Relaxed structures from a DFT study of Ir(CH2CHCH2) adsorbed on Ir(111)

They can include metastable forms and reference structures, such as a clean host or a free molecule. Learned potentials proposed many of the starting structures, and made any amorphous part.

A slab (C3H5Ir97), relaxed in rev-vdW-DF2 with the first 64 atoms held:
105
Lattice="10.9144 0 0 -5.4572 9.4522 0 0 0 30" pbc="T T F"
Ir 1.364 0.788 6
Ir 4.093 0.788 6
Ir 6.822 0.788 6
Ir 9.55 0.788 6
Ir 0 3.151 6
Ir 2.729 3.151 6
Ir 5.457 3.151 6
Ir 8.186 3.151 6
Ir -1.364 5.514 6
Ir 1.364 5.514 6
Ir 4.093 5.514 6
Ir 6.822 5.514 6
Ir -2.729 7.877 6
Ir 0 7.877 6
Ir 2.729 7.877 6
Ir 5.457 7.877 6
Ir 0 0 8.228
Ir 2.729 0 8.228
Ir 5.457 0 8.228
Ir 8.186 0 8.228
Ir -1.364 2.363 8.228
Ir 1.364 2.363 8.228
Ir 4.093 2.363 8.228
Ir 6.822 2.363 8.228
Ir -2.729 4.726 8.228
Ir 0 4.726 8.228
Ir 2.729 4.726 8.228
Ir 5.457 4.726 8.228
Ir -4.093 7.089 8.228
Ir -1.364 7.089 8.228
Ir 1.364 7.089 8.228
Ir 4.093 7.089 8.228
Ir 0 1.575 10.456
Ir 2.729 1.575 10.456
Ir 5.457 1.575 10.456
Ir 8.186 1.575 10.456
Ir -1.364 3.938 10.456
Ir 1.364 3.938 10.456
Ir 4.093 3.938 10.456
Ir 6.822 3.938 10.456
Ir -2.729 6.301 10.456
Ir 0 6.301 10.456
Ir 2.729 6.301 10.456
Ir 5.457 6.301 10.456
Ir -4.093 8.665 10.456
Ir -1.364 8.665 10.456
Ir 1.364 8.665 10.456
Ir 4.093 8.665 10.456
Ir 1.364 0.788 12.684
Ir 4.093 0.788 12.684
Ir 6.822 0.788 12.684
Ir 9.55 0.788 12.684
Ir 0 3.151 12.684
Ir 2.729 3.151 12.684
Ir 5.457 3.151 12.684
Ir 8.186 3.151 12.684
Ir -1.364 5.514 12.684
Ir 1.364 5.514 12.684
Ir 4.093 5.514 12.684
Ir 6.822 5.514 12.684
Ir -2.729 7.877 12.684
Ir 0 7.877 12.684
Ir 2.729 7.877 12.684
Ir 5.457 7.877 12.684
Ir 10.912 0 14.901
Ir 1.363 2.358 14.894
Ir 4.103 2.357 14.904
Ir 6.836 2.352 14.918
Ir 9.552 2.351 14.909
Ir -2.726 4.723 14.895
Ir 0.002 4.725 14.899
Ir 2.732 4.734 14.901
Ir 5.459 4.724 14.903
Ir -4.087 7.085 14.897
Ir -1.36 7.085 14.896
Ir 1.37 7.101 14.917
Ir 4.096 7.101 14.916
Ir 0.014 9.445 14.909
Ir -2.726 9.451 14.901
Ir 2.734 9.45 14.904
Ir 0.026 1.577 17.082
Ir 2.734 1.573 17.084
Ir 5.45 1.582 17.088
Ir 8.194 1.644 17.13
Ir -1.352 3.931 17.084
Ir 1.376 3.929 17.081
Ir 4.097 3.931 17.084
Ir 6.829 3.943 17.084
Ir -2.714 6.291 17.084
Ir -0.001 6.28 17.083
Ir 2.746 6.278 17.091
Ir 5.477 6.28 17.088
Ir 1.286 8.613 17.144
Ir 4.185 8.614 17.128
Ir -4.076 8.66 17.083
Ir -1.373 8.655 17.082
Ir 2.622 9.344 19.043
C 7.84 1.149 20.767
H 8.745 1.765 20.798
H 3.553 7.385 20.845
C 3.572 8.473 20.763
H 4.571 8.922 20.792
H 6.903 1.703 20.852
C 2.423 9.227 21.162
H 1.515 8.718 21.493

A slab (C3H5Ir97), relaxed in rev-vdW-DF2 with the first 64 atoms held:
105
Lattice="10.9144 0 0 -5.4572 9.4522 0 0 0 30" pbc="T T F"
Ir 1.364 0.788 6
Ir 4.093 0.788 6
Ir 6.822 0.788 6
Ir 9.55 0.788 6
Ir 0 3.151 6
Ir 2.729 3.151 6
Ir 5.457 3.151 6
Ir 8.186 3.151 6
Ir -1.364 5.514 6
Ir 1.364 5.514 6
Ir 4.093 5.514 6
Ir 6.822 5.514 6
Ir -2.729 7.877 6
Ir 0 7.877 6
Ir 2.729 7.877 6
Ir 5.457 7.877 6
Ir 0 0 8.228
Ir 2.729 0 8.228
Ir 5.457 0 8.228
Ir 8.186 0 8.228
Ir -1.364 2.363 8.228
Ir 1.364 2.363 8.228
Ir 4.093 2.363 8.228
Ir 6.822 2.363 8.228
Ir -2.729 4.726 8.228
Ir 0 4.726 8.228
Ir 2.729 4.726 8.228
Ir 5.457 4.726 8.228
Ir -4.093 7.089 8.228
Ir -1.364 7.089 8.228
Ir 1.364 7.089 8.228
Ir 4.093 7.089 8.228
Ir 0 1.575 10.456
Ir 2.729 1.575 10.456
Ir 5.457 1.575 10.456
Ir 8.186 1.575 10.456
Ir -1.364 3.938 10.456
Ir 1.364 3.938 10.456
Ir 4.093 3.938 10.456
Ir 6.822 3.938 10.456
Ir -2.729 6.301 10.456
Ir 0 6.301 10.456
Ir 2.729 6.301 10.456
Ir 5.457 6.301 10.456
Ir -4.093 8.665 10.456
Ir -1.364 8.665 10.456
Ir 1.364 8.665 10.456
Ir 4.093 8.665 10.456
Ir 1.364 0.788 12.684
Ir 4.093 0.788 12.684
Ir 6.822 0.788 12.684
Ir 9.55 0.788 12.684
Ir 0 3.151 12.684
Ir 2.729 3.151 12.684
Ir 5.457 3.151 12.684
Ir 8.186 3.151 12.684
Ir -1.364 5.514 12.684
Ir 1.364 5.514 12.684
Ir 4.093 5.514 12.684
Ir 6.822 5.514 12.684
Ir -2.729 7.877 12.684
Ir 0 7.877 12.684
Ir 2.729 7.877 12.684
Ir 5.457 7.877 12.684
Ir 8.189 -0.001 14.898
Ir 4.084 2.347 14.92
Ir -1.363 2.365 14.895
Ir 1.364 2.359 14.891
Ir 6.82 2.361 14.898
Ir -2.725 4.744 14.91
Ir -0.004 4.73 14.898
Ir 2.734 4.723 14.893
Ir 5.464 4.728 14.897
Ir -4.074 7.097 14.932
Ir -1.375 7.09 14.93
Ir 1.369 7.085 14.895
Ir 4.102 7.088 14.896
Ir -5.44 9.449 14.915
Ir -2.725 9.448 14.9
Ir -0.009 9.44 14.915
Ir -0.014 1.585 17.077
Ir 5.482 1.581 17.094
Ir 8.195 1.576 17.079
Ir 2.729 1.657 17.139
Ir -1.35 3.926 17.076
Ir 1.377 3.935 17.08
Ir 4.108 3.943 17.084
Ir 6.823 3.923 17.075
Ir 0.04 6.274 17.079
Ir 2.748 6.291 17.083
Ir 5.453 6.289 17.082
Ir -1.238 8.607 17.13
Ir -4.148 8.654 17.115
Ir 1.407 8.659 17.079
Ir 4.1 8.656 17.078
Ir -2.727 6.274 17.224
Ir -2.55 9.35 19.006
C -2.7 6.335 19.385
H 7.602 5.468 19.677
H -1.653 6.154 19.669
C -3.222 7.574 20.03
H -4.312 7.624 20.135
C -2.42 8.409 20.88
H -1.394 8.116 21.127
H -2.923 9.019 21.64

A slab (C3H5Ir97), relaxed in rev-vdW-DF2 with the first 64 atoms held:
105
Lattice="10.9144 0 0 -5.4572 9.4522 0 0 0 30" pbc="T T F"
Ir 1.364 0.788 6
Ir 4.093 0.788 6
Ir 6.822 0.788 6
Ir 9.55 0.788 6
Ir 0 3.151 6
Ir 2.729 3.151 6
Ir 5.457 3.151 6
Ir 8.186 3.151 6
Ir -1.364 5.514 6
Ir 1.364 5.514 6
Ir 4.093 5.514 6
Ir 6.822 5.514 6
Ir -2.729 7.877 6
Ir 0 7.877 6
Ir 2.729 7.877 6
Ir 5.457 7.877 6
Ir 0 0 8.228
Ir 2.729 0 8.228
Ir 5.457 0 8.228
Ir 8.186 0 8.228
Ir -1.364 2.363 8.228
Ir 1.364 2.363 8.228
Ir 4.093 2.363 8.228
Ir 6.822 2.363 8.228
Ir -2.729 4.726 8.228
Ir 0 4.726 8.228
Ir 2.729 4.726 8.228
Ir 5.457 4.726 8.228
Ir -4.093 7.089 8.228
Ir -1.364 7.089 8.228
Ir 1.364 7.089 8.228
Ir 4.093 7.089 8.228
Ir 0 1.575 10.456
Ir 2.729 1.575 10.456
Ir 5.457 1.575 10.456
Ir 8.186 1.575 10.456
Ir -1.364 3.938 10.456
Ir 1.364 3.938 10.456
Ir 4.093 3.938 10.456
Ir 6.822 3.938 10.456
Ir -2.729 6.301 10.456
Ir 0 6.301 10.456
Ir 2.729 6.301 10.456
Ir 5.457 6.301 10.456
Ir -4.093 8.665 10.456
Ir -1.364 8.665 10.456
Ir 1.364 8.665 10.456
Ir 4.093 8.665 10.456
Ir 1.364 0.788 12.684
Ir 4.093 0.788 12.684
Ir 6.822 0.788 12.684
Ir 9.55 0.788 12.684
Ir 0 3.151 12.684
Ir 2.729 3.151 12.684
Ir 5.457 3.151 12.684
Ir 8.186 3.151 12.684
Ir -1.364 5.514 12.684
Ir 1.364 5.514 12.684
Ir 4.093 5.514 12.684
Ir 6.822 5.514 12.684
Ir -2.729 7.877 12.684
Ir 0 7.877 12.684
Ir 2.729 7.877 12.684
Ir 5.457 7.877 12.684
Ir 8.19 0.008 14.901
Ir -1.361 2.375 14.916
Ir 1.37 2.359 14.897
Ir 4.097 2.359 14.896
Ir 6.827 2.375 14.917
Ir -2.723 4.724 14.904
Ir -0.003 4.726 14.901
Ir 2.731 4.725 14.901
Ir 5.471 4.719 14.909
Ir -4.078 7.078 14.918
Ir -1.363 7.077 14.909
Ir 1.363 7.084 14.894
Ir 4.103 7.084 14.904
Ir -5.456 9.45 14.903
Ir -2.726 9.449 14.895
Ir 0.002 9.451 14.899
Ir 0.02 1.554 17.088
Ir 2.744 1.565 17.084
Ir 5.456 1.554 17.083
Ir 8.204 1.551 17.091
Ir -1.272 3.888 17.128
Ir 1.381 3.933 17.083
Ir 4.084 3.929 17.082
Ir 6.744 3.887 17.144
Ir 0.027 6.303 17.082
Ir 2.734 6.299 17.084
Ir 5.45 6.308 17.088
Ir -2.72 6.37 17.129
Ir -4.085 8.669 17.084
Ir -1.352 8.657 17.084
Ir 1.376 8.655 17.081
Ir 4.097 8.658 17.084
Ir 8.081 4.618 19.043
H 9.012 2.658 20.844
C -1.882 3.746 20.762
H -0.883 4.194 20.79
C -3.068 5.876 20.768
H -2.161 6.489 20.799
H 6.911 6.431 20.855
C 7.885 4.501 21.162
H 6.976 3.993 21.494

A slab (C3H5Ir97), relaxed in rev-vdW-DF2 with the first 64 atoms held:
105
Lattice="10.9144 0 0 -5.4572 9.4522 0 0 0 30" pbc="T T F"
Ir 1.364 0.788 6
Ir 4.093 0.788 6
Ir 6.822 0.788 6
Ir 9.55 0.788 6
Ir 0 3.151 6
Ir 2.729 3.151 6
Ir 5.457 3.151 6
Ir 8.186 3.151 6
Ir -1.364 5.514 6
Ir 1.364 5.514 6
Ir 4.093 5.514 6
Ir 6.822 5.514 6
Ir -2.729 7.877 6
Ir 0 7.877 6
Ir 2.729 7.877 6
Ir 5.457 7.877 6
Ir 0 0 8.228
Ir 2.729 0 8.228
Ir 5.457 0 8.228
Ir 8.186 0 8.228
Ir -1.364 2.363 8.228
Ir 1.364 2.363 8.228
Ir 4.093 2.363 8.228
Ir 6.822 2.363 8.228
Ir -2.729 4.726 8.228
Ir 0 4.726 8.228
Ir 2.729 4.726 8.228
Ir 5.457 4.726 8.228
Ir -4.093 7.089 8.228
Ir -1.364 7.089 8.228
Ir 1.364 7.089 8.228
Ir 4.093 7.089 8.228
Ir 0 1.575 10.456
Ir 2.729 1.575 10.456
Ir 5.457 1.575 10.456
Ir 8.186 1.575 10.456
Ir -1.364 3.938 10.456
Ir 1.364 3.938 10.456
Ir 4.093 3.938 10.456
Ir 6.822 3.938 10.456
Ir -2.729 6.301 10.456
Ir 0 6.301 10.456
Ir 2.729 6.301 10.456
Ir 5.457 6.301 10.456
Ir -4.093 8.665 10.456
Ir -1.364 8.665 10.456
Ir 1.364 8.665 10.456
Ir 4.093 8.665 10.456
Ir 1.364 0.788 12.684
Ir 4.093 0.788 12.684
Ir 6.822 0.788 12.684
Ir 9.55 0.788 12.684
Ir 0 3.151 12.684
Ir 2.729 3.151 12.684
Ir 5.457 3.151 12.684
Ir 8.186 3.151 12.684
Ir -1.364 5.514 12.684
Ir 1.364 5.514 12.684
Ir 4.093 5.514 12.684
Ir 6.822 5.514 12.684
Ir -2.729 7.877 12.684
Ir 0 7.877 12.684
Ir 2.729 7.877 12.684
Ir 5.457 7.877 12.684
Ir 5.464 0.008 14.905
Ir 8.188 0.002 14.903
Ir -1.363 2.36 14.902
Ir 1.369 2.36 14.9
Ir 4.102 2.365 14.916
Ir 6.823 2.369 14.911
Ir 0.003 4.724 14.896
Ir 2.738 4.724 14.902
Ir 5.464 4.72 14.908
Ir 8.186 4.722 14.902
Ir -1.361 7.088 14.894
Ir 1.368 7.088 14.898
Ir 4.099 7.083 14.904
Ir 6.823 7.084 14.906
Ir -5.455 9.45 14.898
Ir -2.725 9.451 14.901
Ir 5.445 1.537 17.141
Ir 8.212 1.548 17.09
Ir 0.01 1.567 17.084
Ir 2.712 1.552 17.084
Ir -1.348 3.936 17.077
Ir 1.375 3.933 17.077
Ir 4.048 3.93 17.142
Ir -2.714 6.296 17.079
Ir 0.008 6.296 17.078
Ir 2.734 6.3 17.081
Ir 5.461 6.309 17.092
Ir -4.082 8.653 17.086
Ir -1.348 8.659 17.08
Ir 1.376 8.653 17.08
Ir 4.108 8.656 17.082
Ir 6.878 3.944 17.163
Ir 5.589 3.256 19.119
H 4.802 1.31 20.739
H 3.497 3.613 20.714
C 5.698 1.937 20.799
C 4.495 4.06 20.778
H 6.633 1.391 20.938
H 4.507 5.145 20.897
C 5.611 3.295 21.245
H 6.486 3.797 21.666

A slab (C3H5Ir97), relaxed in rev-vdW-DF2 with the first 64 atoms held:
105
Lattice="10.9144 0 0 -5.4572 9.4522 0 0 0 30" pbc="T T F"
Ir 1.364 0.788 6
Ir 4.093 0.788 6
Ir 6.822 0.788 6
Ir 9.55 0.788 6
Ir 0 3.151 6
Ir 2.729 3.151 6
Ir 5.457 3.151 6
Ir 8.186 3.151 6
Ir -1.364 5.514 6
Ir 1.364 5.514 6
Ir 4.093 5.514 6
Ir 6.822 5.514 6
Ir -2.729 7.877 6
Ir 0 7.877 6
Ir 2.729 7.877 6
Ir 5.457 7.877 6
Ir 0 0 8.228
Ir 2.729 0 8.228
Ir 5.457 0 8.228
Ir 8.186 0 8.228
Ir -1.364 2.363 8.228
Ir 1.364 2.363 8.228
Ir 4.093 2.363 8.228
Ir 6.822 2.363 8.228
Ir -2.729 4.726 8.228
Ir 0 4.726 8.228
Ir 2.729 4.726 8.228
Ir 5.457 4.726 8.228
Ir -4.093 7.089 8.228
Ir -1.364 7.089 8.228
Ir 1.364 7.089 8.228
Ir 4.093 7.089 8.228
Ir 0 1.575 10.456
Ir 2.729 1.575 10.456
Ir 5.457 1.575 10.456
Ir 8.186 1.575 10.456
Ir -1.364 3.938 10.456
Ir 1.364 3.938 10.456
Ir 4.093 3.938 10.456
Ir 6.822 3.938 10.456
Ir -2.729 6.301 10.456
Ir 0 6.301 10.456
Ir 2.729 6.301 10.456
Ir 5.457 6.301 10.456
Ir -4.093 8.665 10.456
Ir -1.364 8.665 10.456
Ir 1.364 8.665 10.456
Ir 4.093 8.665 10.456
Ir 1.364 0.788 12.684
Ir 4.093 0.788 12.684
Ir 6.822 0.788 12.684
Ir 9.55 0.788 12.684
Ir 0 3.151 12.684
Ir 2.729 3.151 12.684
Ir 5.457 3.151 12.684
Ir 8.186 3.151 12.684
Ir -1.364 5.514 12.684
Ir 1.364 5.514 12.684
Ir 4.093 5.514 12.684
Ir 6.822 5.514 12.684
Ir -2.729 7.877 12.684
Ir 0 7.877 12.684
Ir 2.729 7.877 12.684
Ir 5.457 7.877 12.684
Ir 0.015 0.018 14.905
Ir 2.735 0.029 14.928
Ir 5.451 0 14.892
Ir 1.379 2.35 14.938
Ir 6.812 2.35 14.919
Ir -1.353 2.359 14.912
Ir 4.091 2.356 14.921
Ir 0.001 4.714 14.89
Ir 2.726 4.71 14.894
Ir 5.445 4.705 14.912
Ir 8.172 4.706 14.9
Ir -4.09 7.092 14.899
Ir -1.367 7.087 14.891
Ir 1.365 7.086 14.89
Ir 4.101 7.094 14.891
Ir 2.742 9.45 14.891
Ir 5.575 1.472 17.125
Ir 8.224 1.553 17.083
Ir -1.368 3.942 17.074
Ir 6.817 3.916 17.122
Ir 1.35 3.984 17.065
Ir 4.069 4.071 17.112
Ir -2.724 6.279 17.076
Ir 0 6.294 17.077
Ir 2.731 6.321 17.074
Ir 5.471 6.309 17.079
Ir -4.077 8.62 17.06
Ir -1.335 8.618 17.071
Ir 1.383 8.637 17.074
Ir 4.108 8.654 17.074
Ir 0.015 1.577 17.202
Ir 2.727 1.534 17.29
Ir 4.498 2.627 19.013
C 1.959 1.18 19.317
C 0.535 1.628 19.266
H 2.045 0.09 19.456
H 0.394 2.652 19.64
H -0.163 0.936 19.762
C 2.973 1.923 20.137
H 2.561 2.829 20.627
H 3.49 1.273 20.874
